Relaxed crystal structures

Ag17In9 (Cm), relaxed in r2SCAN:
{"group": "Cm", "cell": {"a": 14.139, "b": 14.064, "c": 9.985, "beta": 90.31}, "sites": [["Ag", "2a", 0, 0, 0], ["Ag", "2a", 0.0039, 0, 0.2873], ["Ag", "2a", 0.1026, 0, 0.5448], ["Ag", "2a", 0.1799, 0, 0.8165], ["Ag", "2a", 0.1832, 0, 0.1104], ["Ag", "2a", 0.34, 0, 0.3058], ["Ag", "2a", 0.5003, 0, 0.7855], ["Ag", "2a", 0.4989, 0, 0.497], ["Ag", "2a", 0.6779, 0, 0.3186], ["Ag", "2a", 0.8063, 0, 0.0926], ["Ag", "2a", 0.8359, 0, 0.8077], ["Ag", "2a", 0.8964, 0, 0.5319], ["Ag", "4b", 0.0047, 0.1762, 0.467], ["Ag", "4b", 0.0034, 0.3257, 0.9685], ["Ag", "4b", 0.0052, 0.1074, 0.7504], ["Ag", "4b", 0.0206, 0.1805, 0.1684], ["Ag", "4b", 0.1591, 0.3199, 0.4434], ["Ag", "4b", 0.1813, 0.1784, 0.6435], ["Ag", "4b", 0.1823, 0.3211, 0.1423], ["Ag", "4b", 0.1815, 0.368, 0.8433], ["Ag", "4b", 0.3234, 0.1755, 0.143], ["Ag", "4b", 0.3369, 0.1424, 0.8162], ["Ag", "4b", 0.3599, 0.1748, 0.4569], ["In", "2a", 0.3095, 0, 0.6012], ["In", "2a", 0.3776, 0, 0.0162], ["In", "2a", 0.6065, 0, 0.0379], ["In", "2a", 0.6838, 0, 0.6083], ["In", "4b", 0.0045, 0.3735, 0.2672], ["In", "4b", 0.0187, 0.3155, 0.6707], ["In", "4b", 0.1505, 0.1742, 0.9461], ["In", "4b", 0.1782, 0.1277, 0.3382], ["In", "4b", 0.3246, 0.3207, 0.6444], ["In", "4b", 0.3417, 0.3649, 0.3097], ["In", "4b", 0.3702, 0.328, 0.9648]]}
